Relaxed structures from a DFT study of CH3CC adsorbed on Ru(0001) precovered with 3.9 N per nm²

They can include metastable forms and reference structures, such as a clean host or a free molecule. Learned potentials proposed many of the starting structures, and made any amorphous part.

A slab (C3H3N4Ru64), relaxed in rev-vdW-DF2 with the first 32 atoms held:
74
Lattice="10.8425 0 0 -5.4212 9.3898 0 0 0 22.5" pbc="T T F"
Ru 0 1.565 6
Ru 2.711 1.565 6
Ru 5.421 1.565 6
Ru 8.132 1.565 6
Ru -1.355 3.912 6
Ru 1.355 3.912 6
Ru 4.066 3.912 6
Ru 6.777 3.912 6
Ru -2.711 6.26 6
Ru 0 6.26 6
Ru 2.711 6.26 6
Ru 5.421 6.26 6
Ru -4.066 8.607 6
Ru -1.355 8.607 6
Ru 1.355 8.607 6
Ru 4.066 8.607 6
Ru 1.355 0.783 8.138
Ru 4.066 0.783 8.138
Ru 6.777 0.783 8.138
Ru 9.487 0.783 8.138
Ru 0 3.13 8.138
Ru 2.711 3.13 8.138
Ru 5.421 3.13 8.138
Ru 8.132 3.13 8.138
Ru -1.355 5.477 8.138
Ru 1.355 5.477 8.138
Ru 4.066 5.477 8.138
Ru 6.777 5.477 8.138
Ru -2.711 7.825 8.138
Ru 0 7.825 8.138
Ru 2.711 7.825 8.138
Ru 5.421 7.825 8.138
Ru 0.001 1.568 10.225
Ru 6.776 3.913 10.234
Ru 2.708 6.258 10.225
Ru -1.356 8.607 10.234
Ru 2.719 1.555 10.289
Ru 5.422 1.564 10.314
Ru 8.159 1.568 10.301
Ru -1.358 3.901 10.275
Ru 1.353 3.914 10.293
Ru 4.079 3.91 10.289
Ru 5.427 6.243 10.29
Ru -2.718 6.264 10.298
Ru 0.009 6.268 10.275
Ru -4.048 8.611 10.29
Ru 1.366 8.582 10.301
Ru 4.069 8.605 10.286
Ru 6.816 0.76 12.326
Ru 2.771 3.095 12.327
Ru -1.297 5.444 12.323
Ru 1.389 0.789 12.391
Ru 4.058 0.852 12.402
Ru 5.357 3.102 12.402
Ru 8.162 3.129 12.389
Ru -0.019 3.209 12.39
Ru 4.077 5.445 12.391
Ru 1.278 5.454 12.39
Ru 6.77 5.539 12.408
Ru -2.767 7.8 12.408
Ru 0.016 7.8 12.389
Ru 5.498 7.781 12.395
Ru 9.44 0.792 12.479
Ru 2.679 7.862 12.479
N 6.777 3.905 13.435
N -1.348 8.611 13.435
N 0.098 1.658 13.471
N 2.679 6.129 13.471
C 4.319 8.461 13.777
C 3.209 9.102 14.198
H 7.041 0.65 15.313
C 7.974 0.092 15.474
H 8.656 0.721 16.068
H 2.318 8.573 16.052

A slab (C3H3N4Ru64), relaxed in rev-vdW-DF2 with the first 32 atoms held:
74
Lattice="10.8425 0 0 -5.4212 9.3898 0 0 0 22.5" pbc="T T F"
Ru 0 1.565 6
Ru 2.711 1.565 6
Ru 5.421 1.565 6
Ru 8.132 1.565 6
Ru -1.355 3.912 6
Ru 1.355 3.912 6
Ru 4.066 3.912 6
Ru 6.777 3.912 6
Ru -2.711 6.26 6
Ru 0 6.26 6
Ru 2.711 6.26 6
Ru 5.421 6.26 6
Ru -4.066 8.607 6
Ru -1.355 8.607 6
Ru 1.355 8.607 6
Ru 4.066 8.607 6
Ru 1.355 0.783 8.138
Ru 4.066 0.783 8.138
Ru 6.777 0.783 8.138
Ru 9.487 0.783 8.138
Ru 0 3.13 8.138
Ru 2.711 3.13 8.138
Ru 5.421 3.13 8.138
Ru 8.132 3.13 8.138
Ru -1.355 5.477 8.138
Ru 1.355 5.477 8.138
Ru 4.066 5.477 8.138
Ru 6.777 5.477 8.138
Ru -2.711 7.825 8.138
Ru 0 7.825 8.138
Ru 2.711 7.825 8.138
Ru 5.421 7.825 8.138
Ru -1.361 3.899 10.241
Ru 2.712 6.262 10.234
Ru -1.355 8.601 10.236
Ru -0.001 1.579 10.268
Ru 2.723 1.554 10.277
Ru 5.416 1.565 10.306
Ru 8.141 1.594 10.283
Ru 1.354 3.913 10.288
Ru 4.073 3.908 10.282
Ru 6.787 3.905 10.251
Ru -2.716 6.262 10.303
Ru 0.01 6.269 10.287
Ru 5.417 6.257 10.287
Ru -4.041 8.602 10.275
Ru 1.367 8.585 10.307
Ru 4.072 8.593 10.259
Ru 1.333 0.834 12.319
Ru 6.815 0.78 12.324
Ru 2.722 3.06 12.33
Ru 9.465 0.785 12.366
Ru 4.057 0.854 12.395
Ru 0.081 3.092 12.393
Ru 5.343 3.104 12.4
Ru -1.32 5.509 12.388
Ru 1.322 5.473 12.387
Ru 4.078 5.452 12.387
Ru 6.737 5.548 12.407
Ru -2.761 7.784 12.413
Ru 0.011 7.807 12.391
Ru 5.509 7.823 12.392
Ru 8.142 3.109 12.475
Ru 2.686 7.892 12.481
N -1.355 8.617 13.438
N 6.678 3.944 13.462
N -1.228 3.952 13.47
N 2.695 6.179 13.464
C 4.365 8.618 13.753
C 3.216 9.207 14.153
H 7.021 0.736 15.251
C 7.978 0.222 15.422
H 8.637 0.903 15.984
H 2.362 8.719 16.038

A slab (C3H3N4Ru64), relaxed in rev-vdW-DF2 with the first 32 atoms held:
74
Lattice="10.8425 0 0 -5.4212 9.3898 0 0 0 22.5" pbc="T T F"
Ru 0 1.565 6
Ru 2.711 1.565 6
Ru 5.421 1.565 6
Ru 8.132 1.565 6
Ru -1.355 3.912 6
Ru 1.355 3.912 6
Ru 4.066 3.912 6
Ru 6.777 3.912 6
Ru -2.711 6.26 6
Ru 0 6.26 6
Ru 2.711 6.26 6
Ru 5.421 6.26 6
Ru -4.066 8.607 6
Ru -1.355 8.607 6
Ru 1.355 8.607 6
Ru 4.066 8.607 6
Ru 1.355 0.783 8.138
Ru 4.066 0.783 8.138
Ru 6.777 0.783 8.138
Ru 9.487 0.783 8.138
Ru 0 3.13 8.138
Ru 2.711 3.13 8.138
Ru 5.421 3.13 8.138
Ru 8.132 3.13 8.138
Ru -1.355 5.477 8.138
Ru 1.355 5.477 8.138
Ru 4.066 5.477 8.138
Ru 6.777 5.477 8.138
Ru -2.711 7.825 8.138
Ru 0 7.825 8.138
Ru 2.711 7.825 8.138
Ru 5.421 7.825 8.138
Ru 2.726 1.561 10.247
Ru 4.085 8.597 10.239
Ru 0.003 1.57 10.267
Ru 5.4 1.558 10.319
Ru 8.142 1.583 10.295
Ru -1.362 3.901 10.26
Ru 1.36 3.908 10.287
Ru 4.072 3.9 10.287
Ru 6.789 3.902 10.259
Ru -2.714 6.247 10.296
Ru 0.005 6.27 10.276
Ru 2.712 6.262 10.252
Ru 5.419 6.274 10.278
Ru -4.057 8.604 10.291
Ru -1.346 8.613 10.254
Ru 1.359 8.595 10.283
Ru 6.812 0.765 12.339
Ru 1.405 5.521 12.319
Ru 4.009 5.474 12.311
Ru 1.297 0.794 12.389
Ru 9.464 0.78 12.363
Ru 0.033 3.109 12.377
Ru 5.377 3.115 12.39
Ru 2.711 3.227 12.395
Ru -1.325 5.518 12.384
Ru 6.73 5.559 12.394
Ru -2.759 7.755 12.409
Ru 0.055 7.767 12.399
Ru 2.646 7.814 12.394
Ru 5.473 7.812 12.42
Ru 4.084 0.795 12.482
Ru 8.127 3.11 12.462
N 2.618 1.651 13.46
N -1.258 3.955 13.465
N 6.674 3.968 13.463
N -1.327 8.476 13.471
C 4.167 8.52 13.7
C 3.043 9.195 14.073
H 6.877 0.71 15.244
C 7.843 0.201 15.373
H 8.52 0.883 15.911
H 2.258 8.695 15.992

A slab (C3H3N4Ru64), relaxed in rev-vdW-DF2 with the first 32 atoms held:
74
Lattice="10.8425 0 0 -5.4212 9.3898 0 0 0 22.5" pbc="T T F"
Ru 0 1.565 6
Ru 2.711 1.565 6
Ru 5.421 1.565 6
Ru 8.132 1.565 6
Ru -1.355 3.912 6
Ru 1.355 3.912 6
Ru 4.066 3.912 6
Ru 6.777 3.912 6
Ru -2.711 6.26 6
Ru 0 6.26 6
Ru 2.711 6.26 6
Ru 5.421 6.26 6
Ru -4.066 8.607 6
Ru -1.355 8.607 6
Ru 1.355 8.607 6
Ru 4.066 8.607 6
Ru 1.355 0.783 8.138
Ru 4.066 0.783 8.138
Ru 6.777 0.783 8.138
Ru 9.487 0.783 8.138
Ru 0 3.13 8.138
Ru 2.711 3.13 8.138
Ru 5.421 3.13 8.138
Ru 8.132 3.13 8.138
Ru -1.355 5.477 8.138
Ru 1.355 5.477 8.138
Ru 4.066 5.477 8.138
Ru 6.777 5.477 8.138
Ru -2.711 7.825 8.138
Ru 0 7.825 8.138
Ru 2.711 7.825 8.138
Ru 5.421 7.825 8.138
Ru 2.725 1.577 10.211
Ru -1.355 3.904 10.232
Ru 5.419 6.258 10.227
Ru 1.357 8.607 10.224
Ru 5.426 1.543 10.288
Ru 0.028 1.576 10.285
Ru 8.125 1.572 10.292
Ru 1.352 3.893 10.285
Ru 4.059 3.918 10.295
Ru 6.798 3.921 10.295
Ru -2.716 6.25 10.28
Ru -0.002 6.256 10.292
Ru 2.722 6.266 10.288
Ru -4.068 8.611 10.305
Ru -1.349 8.609 10.278
Ru 4.072 8.586 10.288
Ru 5.483 3.091 12.323
Ru 1.415 5.436 12.326
Ru -2.634 7.774 12.329
Ru 9.489 0.719 12.376
Ru 4.095 0.762 12.381
Ru 6.763 0.846 12.398
Ru 0.022 3.134 12.403
Ru 8.066 3.105 12.407
Ru 2.699 3.202 12.395
Ru 3.991 5.449 12.399
Ru -1.378 5.547 12.399
Ru 6.8 5.464 12.394
Ru -0.081 7.795 12.392
Ru 2.705 7.793 12.401
Ru 1.348 0.793 12.47
Ru 5.365 7.855 12.497
N -1.361 3.923 13.435
N 1.304 8.6 13.433
N 2.83 1.631 13.467
N 5.414 6.145 13.475
C 0.148 0.147 13.835
C 4.412 9.038 14.257
H 2.655 8.693 15.443
C 3.747 8.629 15.517
H 4.016 7.589 15.761
H 4.099 9.278 16.333

A slab (C3H3N4Ru64), relaxed in rev-vdW-DF2 with the first 32 atoms held:
74
Lattice="10.8425 0 0 -5.4212 9.3898 0 0 0 22.5" pbc="T T F"
Ru 0 1.565 6
Ru 2.711 1.565 6
Ru 5.421 1.565 6
Ru 8.132 1.565 6
Ru -1.355 3.912 6
Ru 1.355 3.912 6
Ru 4.066 3.912 6
Ru 6.777 3.912 6
Ru -2.711 6.26 6
Ru 0 6.26 6
Ru 2.711 6.26 6
Ru 5.421 6.26 6
Ru -4.066 8.607 6
Ru -1.355 8.607 6
Ru 1.355 8.607 6
Ru 4.066 8.607 6
Ru 1.355 0.783 8.138
Ru 4.066 0.783 8.138
Ru 6.777 0.783 8.138
Ru 9.487 0.783 8.138
Ru 0 3.13 8.138
Ru 2.711 3.13 8.138
Ru 5.421 3.13 8.138
Ru 8.132 3.13 8.138
Ru -1.355 5.477 8.138
Ru 1.355 5.477 8.138
Ru 4.066 5.477 8.138
Ru 6.777 5.477 8.138
Ru -2.711 7.825 8.138
Ru 0 7.825 8.138
Ru 2.711 7.825 8.138
Ru 5.421 7.825 8.138
Ru 2.715 1.558 10.23
Ru -1.362 3.909 10.229
Ru 5.43 6.259 10.23
Ru 1.355 8.614 10.229
Ru 5.422 1.548 10.286
Ru 0.022 1.573 10.291
Ru 8.128 1.567 10.299
Ru 1.356 3.902 10.283
Ru 4.071 3.909 10.295
Ru 6.792 3.92 10.287
Ru -2.712 6.237 10.287
Ru 0.001 6.26 10.298
Ru 2.72 6.264 10.283
Ru -4.09 8.621 10.267
Ru -1.336 8.62 10.287
Ru 4.07 8.584 10.291
Ru 9.559 0.741 12.325
Ru 5.495 3.087 12.329
Ru 1.442 5.427 12.329
Ru -2.691 7.814 12.331
Ru 1.301 0.753 12.399
Ru 4.106 0.787 12.405
Ru 6.77 0.846 12.402
Ru 0.038 3.108 12.391
Ru 8.073 3.104 12.402
Ru 2.703 3.195 12.396
Ru 6.793 5.441 12.405
Ru 4.005 5.452 12.396
Ru 2.749 7.803 12.391
Ru 5.419 7.887 12.399
Ru -1.333 5.506 12.487
Ru -0.014 7.791 12.487
N 2.714 1.577 13.431
N 5.413 6.251 13.431
N -1.347 3.785 13.476
N 1.47 8.663 13.476
C -1.665 7.221 13.859
C -0.556 6.581 14.235
H 1.144 5.632 15.142
C 0.207 6.138 15.42
H -0.401 5.433 16.009
H 0.46 7.009 16.045

A slab (N4Ru64), relaxed in rev-vdW-DF2 with the first 32 atoms held:
68
Lattice="10.8425 0 0 -5.4212 9.3898 0 0 0 22.5" pbc="T T F"
Ru 0 1.565 6
Ru 2.711 1.565 6
Ru 5.421 1.565 6
Ru 8.132 1.565 6
Ru -1.355 3.912 6
Ru 1.355 3.912 6
Ru 4.066 3.912 6
Ru 6.777 3.912 6
Ru -2.711 6.26 6
Ru 0 6.26 6
Ru 2.711 6.26 6
Ru 5.421 6.26 6
Ru -4.066 8.607 6
Ru -1.355 8.607 6
Ru 1.355 8.607 6
Ru 4.066 8.607 6
Ru 1.355 0.783 8.138
Ru 4.066 0.783 8.138
Ru 6.777 0.783 8.138
Ru 9.487 0.783 8.138
Ru 0 3.13 8.138
Ru 2.711 3.13 8.138
Ru 5.421 3.13 8.138
Ru 8.132 3.13 8.138
Ru -1.355 5.477 8.138
Ru 1.355 5.477 8.138
Ru 4.066 5.477 8.138
Ru 6.777 5.477 8.138
Ru -2.711 7.825 8.138
Ru 0 7.825 8.138
Ru 2.711 7.825 8.138
Ru 5.421 7.825 8.138
Ru -0.001 1.565 10.229
Ru 6.776 3.913 10.229
Ru 2.71 6.26 10.229
Ru -1.356 8.608 10.229
Ru 2.716 1.55 10.293
Ru 5.418 1.567 10.302
Ru 8.147 1.568 10.293
Ru -1.351 3.898 10.292
Ru 1.352 3.914 10.302
Ru 4.081 3.915 10.293
Ru 5.426 6.245 10.292
Ru -2.714 6.262 10.302
Ru 0.015 6.263 10.292
Ru -4.051 8.61 10.293
Ru 1.361 8.592 10.293
Ru 4.062 8.609 10.303
Ru 6.841 0.745 12.331
Ru 2.776 3.092 12.331
Ru -1.29 5.44 12.331
Ru 5.487 7.787 12.331
Ru 1.383 0.766 12.392
Ru 9.422 0.758 12.406
Ru 4.055 0.851 12.405
Ru 5.356 3.105 12.405
Ru 8.159 3.115 12.392
Ru -0.011 3.198 12.405
Ru 1.29 5.453 12.405
Ru 4.093 5.462 12.392
Ru 6.765 5.546 12.405
Ru -2.775 7.8 12.405
Ru 0.027 7.809 12.392
Ru 2.699 7.894 12.406
N -0.004 1.567 13.43
N 6.773 3.914 13.43
N 2.707 6.262 13.43
N -1.359 8.61 13.43
